Relaxed structures: SrSeO4

Biaxial strain was applied to SrSeO4 in the (001) plane. Positive strain is tensile. Indices refer to the conventional cell of the ordered crystal (I41/a). The atoms and the rest of the lattice relaxed, so that the only stress is the imposed one.

SrSeO4 (I41/a), relaxed in r2SCAN (our DFT code):
{"group": "I4_1/a", "origin": 2, "cell": {"a": 5.237, "c": 12.178}, "sites": [["O", "16f", 0.1158, 0.4858, 0.1994], ["Se", "4a", 0, 0.25, 0.125], ["Sr", "4b", 0, 0.25, 0.625]]}

SrSeO4 (I41/a), relaxed in LDA (VASP):
{"group": "I4_1/a", "origin": 2, "cell": {"a": 5.173, "c": 11.87}, "sites": [["O", "16f", 0.1234, 0.4874, 0.7017], ["Se", "4b", 0, 0.25, 0.625], ["Sr", "4a", 0, 0.25, 0.125]]}

SrSeO4 (I41/a), relaxed in r2SCAN+D4 (our DFT code):
{"group": "I4_1/a", "origin": 2, "cell": {"a": 5.22, "c": 12.12}, "sites": [["O", "16f", 0.1164, 0.4861, 0.6997], ["Se", "4b", 0, 0.25, 0.625], ["Sr", "4a", 0, 0.25, 0.125]]}

SrSeO4 (I41/a), relaxed in vdW-DF-cx (SIESTA):
{"group": "I4_1/a", "origin": 2, "cell": {"a": 5.256, "c": 12.258}, "sites": [["O", "16f", 0.1229, 0.4924, 0.2013], ["Se", "4a", 0, 0.25, 0.125], ["Sr", "4b", 0, 0.25, 0.625]]}

SrSeO4 (I41/a), -0.75% biaxial strain in the (001) plane, relaxed in r2SCAN (our DFT code):
{"group": "I4_1/a", "origin": 2, "cell": {"a": 5.198, "c": 12.263}, "sites": [["O", "16f", 0.1157, 0.4872, 0.6991], ["Se", "4b", 0, 0.25, 0.625], ["Sr", "4a", 0, 0.25, 0.125]]}

SrSeO4 (I41/a), -0.75% biaxial strain in the (001) plane, relaxed in PBEsol (our DFT code):
{"group": "I4_1/a", "origin": 2, "cell": {"a": 5.181, "c": 12.208}, "sites": [["O", "16f", 0.1189, 0.4888, 0.1998], ["Se", "4a", 0, 0.25, 0.125], ["Sr", "4b", 0, 0.25, 0.625]]}

SrSeO4 (I41/a), -0.75% biaxial strain in the (001) plane, relaxed in LDA (VASP):
{"group": "I4_1/a", "origin": 2, "cell": {"a": 5.134, "c": 11.955}, "sites": [["O", "16f", 0.1231, 0.4888, 0.7015], ["Se", "4b", 0, 0.25, 0.625], ["Sr", "4a", 0, 0.25, 0.125]]}

SrSeO4 (I41/a), -0.75% biaxial strain in the (001) plane, relaxed in vdW-DF-cx (SIESTA):
{"group": "I4_1/a", "origin": 2, "cell": {"a": 5.216, "c": 12.342}, "sites": [["O", "16f", 0.1223, 0.4939, 0.7011], ["Se", "4b", 0, 0.25, 0.625], ["Sr", "4a", 0, 0.25, 0.125]]}

SrSeO4 (I41/a), -1.5% biaxial strain in the (001) plane, relaxed in r2SCAN (our DFT code):
{"group": "I4_1/a", "origin": 2, "cell": {"a": 5.158, "c": 12.348}, "sites": [["O", "16f", 0.1156, 0.4886, 0.6989], ["Se", "4b", 0, 0.25, 0.625], ["Sr", "4a", 0, 0.25, 0.125]]}

SrSeO4 (I41/a), -1.5% biaxial strain in the (001) plane, relaxed in PBEsol (our DFT code):
{"group": "I4_1/a", "origin": 2, "cell": {"a": 5.142, "c": 12.295}, "sites": [["O", "16f", 0.1188, 0.4902, 0.6996], ["Se", "4b", 0, 0.25, 0.625], ["Sr", "4a", 0, 0.25, 0.125]]}

SrSeO4 (I41/a), -1.5% biaxial strain in the (001) plane, relaxed in LDA (VASP):
{"group": "I4_1/a", "origin": 2, "cell": {"a": 5.096, "c": 12.041}, "sites": [["O", "16f", 0.1226, 0.4904, 0.2013], ["Se", "4a", 0, 0.25, 0.125], ["Sr", "4b", 0, 0.25, 0.625]]}

SrSeO4 (I41/a), -1.5% biaxial strain in the (001) plane, relaxed in vdW-DF-cx (SIESTA):
{"group": "I4_1/a", "origin": 2, "cell": {"a": 5.177, "c": 12.428}, "sites": [["O", "16f", 0.1215, 0.4953, 0.701], ["Se", "4b", 0, 0.25, 0.625], ["Sr", "4a", 0, 0.25, 0.125]]}

SrSeO4 (I41/a), -2.25% biaxial strain in the (001) plane, relaxed in r2SCAN (our DFT code):
{"group": "I4_1/a", "origin": 2, "cell": {"a": 5.119, "c": 12.436}, "sites": [["O", "16f", 0.1154, 0.4901, 0.6987], ["Se", "4b", 0, 0.25, 0.625], ["Sr", "4a", 0, 0.25, 0.125]]}

SrSeO4 (I41/a), -2.25% biaxial strain in the (001) plane, relaxed in PBEsol (our DFT code):
{"group": "I4_1/a", "origin": 2, "cell": {"a": 5.103, "c": 12.386}, "sites": [["O", "16f", 0.1185, 0.4916, 0.6994], ["Se", "4b", 0, 0.25, 0.625], ["Sr", "4a", 0, 0.25, 0.125]]}

SrSeO4 (I41/a), -2.25% biaxial strain in the (001) plane, relaxed in LDA (VASP):
{"group": "I4_1/a", "origin": 2, "cell": {"a": 5.057, "c": 12.131}, "sites": [["O", "16f", 0.122, 0.4919, 0.7011], ["Se", "4b", 0, 0.25, 0.625], ["Sr", "4a", 0, 0.25, 0.125]]}

SrSeO4 (I41/a), -2.25% biaxial strain in the (001) plane, relaxed in r2SCAN+D4 (our DFT code):
{"group": "I4_1/a", "origin": 2, "cell": {"a": 5.103, "c": 12.374}, "sites": [["O", "16f", 0.116, 0.4903, 0.699], ["Se", "4b", 0, 0.25, 0.625], ["Sr", "4a", 0, 0.25, 0.125]]}

SrSeO4 (I41/a), -2.25% biaxial strain in the (001) plane, relaxed in vdW-DF-cx (SIESTA):
{"group": "I4_1/a", "origin": 2, "cell": {"a": 5.137, "c": 12.517}, "sites": [["O", "16f", 0.1207, 0.4968, 0.7009], ["Se", "4b", 0, 0.25, 0.625], ["Sr", "4a", 0, 0.25, 0.125]]}

SrSeO4 (I41/a), -2.25% biaxial strain in the (001) plane, other dimensions held, relaxed in r2SCAN (our DFT code):
{"group": "I4_1/a", "origin": 2, "cell": {"a": 5.119, "c": 12.18}, "sites": [["O", "16f", 0.1172, 0.4893, 0.6999], ["Se", "4b", 0, 0.25, 0.625], ["Sr", "4a", 0, 0.25, 0.125]]}

SrSeO4 (I41/a), -2.25% biaxial strain in the (001) plane, other dimensions held, relaxed in PBEsol (our DFT code):
{"group": "I4_1/a", "origin": 2, "cell": {"a": 5.103, "c": 12.122}, "sites": [["O", "16f", 0.1205, 0.4907, 0.7006], ["Se", "4b", 0, 0.25, 0.625], ["Sr", "4a", 0, 0.25, 0.125]]}

SrSeO4 (I41/a), -2.25% biaxial strain in the (001) plane, other dimensions held, relaxed in LDA (VASP):
{"group": "I4_1/a", "origin": 2, "cell": {"a": 5.057, "c": 11.87}, "sites": [["O", "16f", 0.1249, 0.4905, 0.7023], ["Se", "4b", 0, 0.25, 0.625], ["Sr", "4a", 0, 0.25, 0.125]]}

SrSeO4 (I41/a), -2.25% biaxial strain in the (001) plane, other dimensions held, relaxed in vdW-DF-cx (SIESTA):
{"group": "I4_1/a", "origin": 2, "cell": {"a": 5.137, "c": 12.258}, "sites": [["O", "16f", 0.1234, 0.4954, 0.702], ["Se", "4b", 0, 0.25, 0.625], ["Sr", "4a", 0, 0.25, 0.125]]}
